Relaxed structures: P63/mmc K3Sb(10-10) on Immm Rb2PtS2(011)

2 cells of K3Sb(10-10) on 6 of Rb2PtS2(011), with [0001] along [100]; the film is strained by +2.2% and +1.1% in the plane and −0.6% along its normal. The learned potential PET-MAD placed the film on the substrate, for up to three pairs of terminations. DFT then relaxed up to 6 Å on each side of the interface, with the rest of the substrate held and the rest of the film rigid, and the same atoms of each slab alone.

The interface (60 K, 24 Pt, 48 Rb, 48 S and 20 Sb atoms), relaxed in r2SCAN+rVV10:
200
Lattice="-10.9245 0 0 0 -12.191 0 0 0 64" pbc="T T F"
Rb -7.286 -10.524 7.69
Rb -3.644 -10.524 7.69
Rb -0.003 -10.524 7.69
Rb -9.107 -4.429 7.69
Rb -5.465 -4.429 7.69
Rb -1.824 -4.429 7.69
S -9.109 -7.806 8.195
S -5.467 -7.806 8.195
S -1.826 -7.806 8.195
S -7.288 -1.711 8.195
S -3.647 -1.711 8.195
S -0.005 -1.711 8.195
Pt -7.289 -6.911 9.427
Pt -3.648 -6.911 9.427
Pt -0.006 -6.911 9.427
Pt -9.11 -0.816 9.427
Pt -5.468 -0.816 9.427
Pt -1.827 -0.816 9.427
S -7.289 -12.067 10.635
S -3.647 -12.067 10.635
S -0.006 -12.067 10.635
S -9.11 -5.971 10.635
S -5.468 -5.971 10.635
S -1.827 -5.971 10.635
Rb -9.107 -9.305 11.253
Rb -5.466 -9.305 11.253
Rb -1.824 -9.305 11.253
Rb -7.287 -3.21 11.253
Rb -3.645 -3.21 11.253
Rb -0.004 -3.21 11.253
Rb -7.283 -6.228 13.456
Rb -3.642 -6.228 13.456
Rb 0 -6.228 13.456
Rb -9.104 -0.133 13.456
Rb -5.462 -0.133 13.456
Rb -1.821 -0.133 13.456
S -7.283 -9.562 14.027
S -3.642 -9.562 14.027
S 0 -9.562 14.027
S -9.104 -3.466 14.027
S -5.462 -3.466 14.027
S -1.821 -3.466 14.027
Pt -9.104 -8.652 15.254
Pt -5.462 -8.652 15.254
Pt -1.821 -8.652 15.254
Pt -7.283 -2.557 15.254
Pt -3.642 -2.557 15.254
Pt 0 -2.557 15.254
S -7.283 -7.743 16.48
S -3.642 -7.743 16.48
S 0 -7.743 16.48
S -9.104 -1.647 16.48
S -5.462 -1.647 16.48
S -1.821 -1.647 16.48
Rb -7.283 -11.077 17.052
Rb -3.642 -11.077 17.052
Rb 0 -11.077 17.052
Rb -9.104 -4.981 17.052
Rb -5.462 -4.981 17.052
Rb -1.821 -4.981 17.052
Rb -9.104 -7.997 19.289
Rb -5.462 -7.997 19.289
Rb -1.821 -7.997 19.289
Rb -7.283 -1.902 19.289
Rb -3.642 -1.902 19.289
Rb 0 -1.902 19.289
S -9.104 -11.331 19.86
S -5.462 -11.331 19.86
S -1.821 -11.331 19.86
S -7.283 -5.236 19.86
S -3.642 -5.236 19.86
S 0 -5.236 19.86
Pt -7.283 -10.422 21.087
Pt -3.642 -10.422 21.087
Pt 0 -10.422 21.087
Pt -9.104 -4.326 21.087
Pt -5.462 -4.326 21.087
Pt -1.821 -4.326 21.087
S -9.104 -9.512 22.313
S -5.462 -9.512 22.313
S -1.821 -9.512 22.313
S -7.283 -3.417 22.313
S -3.642 -3.417 22.313
S 0 -3.417 22.313
Rb -7.283 -6.751 22.885
Rb -3.642 -6.751 22.885
Rb 0 -6.751 22.885
Rb -9.104 -0.655 22.885
Rb -5.462 -0.655 22.885
Rb -1.821 -0.655 22.885
Rb -10.923 -9.765 25.094
Rb -3.654 -9.814 25.138
Rb -7.282 -9.733 25.072
Rb -5.466 -3.673 25.095
Rb -1.808 -3.718 25.136
Rb -9.107 -3.635 25.072
S -9.105 -6.939 25.615
S -7.283 -0.847 25.621
S -1.843 -7.088 25.744
S -5.461 -7.002 25.701
S -3.622 -0.994 25.744
S -0.003 -0.901 25.701
Pt -9.097 -12.137 26.879
Pt -0.015 -6.107 26.893
Pt -7.292 -6.043 26.877
Pt -5.448 -0.015 26.897
Pt -3.643 -6.128 26.952
Pt -1.822 -0.031 26.952
S 0 -11.256 28.124
S -7.244 -11.202 28.061
S -5.467 -5.167 28.129
S -9.142 -5.104 28.058
S -3.662 -11.383 28.217
S -1.802 -5.284 28.21
Rb -9.105 -8.452 28.524
Rb -7.29 -2.359 28.536
Rb -1.869 -8.711 28.773
Rb -5.566 -8.479 28.755
Rb -3.595 -2.623 28.757
Rb -10.828 -2.381 28.756
K -9.026 -11.269 30.563
K -7.354 -5.164 30.588
K -5.147 -11.857 31.004
K -0.324 -5.732 30.994
Sb -8.059 -8.115 32.042
Sb -8.47 -2.045 32.04
K -4.463 -7.582 32.576
K -1.131 -1.485 32.574
K -10.526 -9.94 33.745
Sb -3.071 -10.701 33.803
Sb -2.561 -4.607 33.768
K -6.032 -3.852 33.802
K -6.721 -10.941 33.99
K -9.819 -4.848 34.002
K -7.772 -7.628 35.504
K -2.488 -7.63 35.51
K -8.773 -1.522 35.501
K -3.124 -1.541 35.507
Sb -8.267 -10.684 37.263
K -4.628 -10.681 37.277
K -0.982 -10.685 37.277
Sb -8.267 -4.588 37.263
K -4.628 -4.585 37.277
K -0.982 -4.589 37.277
K -10.091 -7.636 39.003
K -6.444 -7.636 39.004
Sb -2.804 -7.634 39.018
K -10.091 -1.54 39.003
K -6.444 -1.54 39.004
Sb -2.804 -1.539 39.018
K -8.268 -10.684 40.731
K -2.808 -10.682 40.738
K -8.268 -4.589 40.731
K -2.808 -4.587 40.738
Sb -8.267 -7.636 42.451
K -4.628 -7.633 42.465
K -0.982 -7.637 42.465
Sb -8.267 -1.54 42.451
K -4.628 -1.538 42.465
K -0.982 -1.541 42.465
K -10.091 -10.683 44.191
K -6.444 -10.684 44.192
Sb -2.804 -10.682 44.206
K -10.091 -4.588 44.191
K -6.444 -4.588 44.192
Sb -2.804 -4.587 44.206
K -8.268 -7.637 45.919
K -2.808 -7.634 45.926
K -8.268 -1.541 45.919
K -2.808 -1.539 45.926
Sb -8.267 -10.684 47.64
Sb -8.267 -4.588 47.64
K -4.628 -10.681 47.654
K -0.982 -10.685 47.654
K -4.628 -4.585 47.654
K -0.982 -4.589 47.654
K -10.091 -7.636 49.38
K -6.444 -7.636 49.381
Sb -2.804 -7.634 49.395
K -10.091 -1.54 49.38
K -6.444 -1.54 49.381
Sb -2.804 -1.539 49.395
K -2.807 -10.681 51.057
K -2.807 -4.585 51.057
K -8.268 -10.688 51.18
K -8.268 -4.592 51.18
K -4.623 -7.63 52.823
K -0.983 -7.631 52.816
K -4.623 -1.535 52.823
K -0.983 -1.536 52.816
Sb -8.265 -7.635 53.014
Sb -8.265 -1.54 53.014
Sb -2.799 -10.666 54.512
Sb -2.799 -4.571 54.512
K -10.171 -10.68 54.578
K -6.353 -10.671 54.581
K -10.171 -4.584 54.578
K -6.353 -4.576 54.581
K -2.775 -7.616 56.313
K -2.775 -1.521 56.313

The strained slab of P63/mmc K3Sb(10-10) alone (60 K and 20 Sb atoms), relaxed in r2SCAN+rVV10:
80
Lattice="-10.9245 0 0 0 -12.191 0 0 0 40.32" pbc="T T F"
K -8.246 -10.675 7.175
K -8.246 -4.58 7.175
K -4.717 -7.641 8.907
K -0.899 -7.637 8.911
K -4.717 -1.545 8.907
K -0.899 -1.542 8.911
Sb -8.269 -7.63 8.976
Sb -8.269 -1.535 8.976
Sb -2.81 -10.692 10.476
Sb -2.81 -4.596 10.476
K -10.091 -10.69 10.665
K -6.452 -10.69 10.673
K -10.091 -4.595 10.665
K -6.452 -4.594 10.673
K -2.816 -7.649 12.309
K -2.816 -1.554 12.309
K -8.282 -7.645 12.431
K -8.282 -1.549 12.431
Sb -8.274 -10.694 14.094
K -4.635 -10.691 14.108
K -0.989 -10.695 14.108
Sb -8.274 -4.598 14.094
K -4.635 -4.595 14.108
K -0.989 -4.599 14.108
K -10.098 -7.646 15.834
K -6.451 -7.646 15.835
Sb -2.812 -7.644 15.849
K -6.451 -1.55 15.835
K -10.098 -1.55 15.834
Sb -2.812 -1.549 15.849
K -8.275 -10.694 17.562
K -2.815 -10.692 17.569
K -8.275 -4.599 17.562
K -2.815 -4.596 17.569
Sb -8.274 -7.646 19.282
K -4.635 -7.643 19.297
K -0.989 -7.647 19.297
Sb -8.274 -1.55 19.282
K -0.989 -1.551 19.297
K -4.635 -1.548 19.297
K -10.098 -10.693 21.023
K -6.451 -10.694 21.023
Sb -2.812 -10.692 21.038
K -10.098 -4.598 21.023
K -6.451 -4.598 21.023
Sb -2.812 -4.597 21.038
K -8.275 -7.647 22.751
K -2.815 -7.644 22.758
K -8.275 -1.551 22.751
K -2.815 -1.549 22.758
Sb -8.274 -10.694 24.471
K -4.635 -10.691 24.485
K -0.989 -10.695 24.485
Sb -8.274 -4.598 24.471
K -4.635 -4.595 24.485
K -0.989 -4.599 24.485
K -10.098 -7.646 26.211
K -6.451 -7.646 26.212
Sb -2.812 -7.644 26.226
K -6.451 -1.55 26.212
K -10.098 -1.55 26.211
Sb -2.812 -1.549 26.226
K -2.814 -10.691 27.889
K -2.814 -4.595 27.889
K -8.275 -10.697 28.012
K -8.275 -4.602 28.012
K -0.99 -7.641 29.648
K -0.99 -1.546 29.648
K -4.63 -7.64 29.654
K -4.63 -1.545 29.654
Sb -8.272 -7.645 29.845
Sb -8.272 -1.55 29.845
Sb -2.806 -10.676 31.344
Sb -2.806 -4.581 31.344
K -10.179 -10.69 31.41
K -6.36 -10.681 31.412
K -10.179 -4.594 31.41
K -6.36 -4.586 31.412
K -2.782 -7.626 33.145
K -2.782 -1.531 33.145
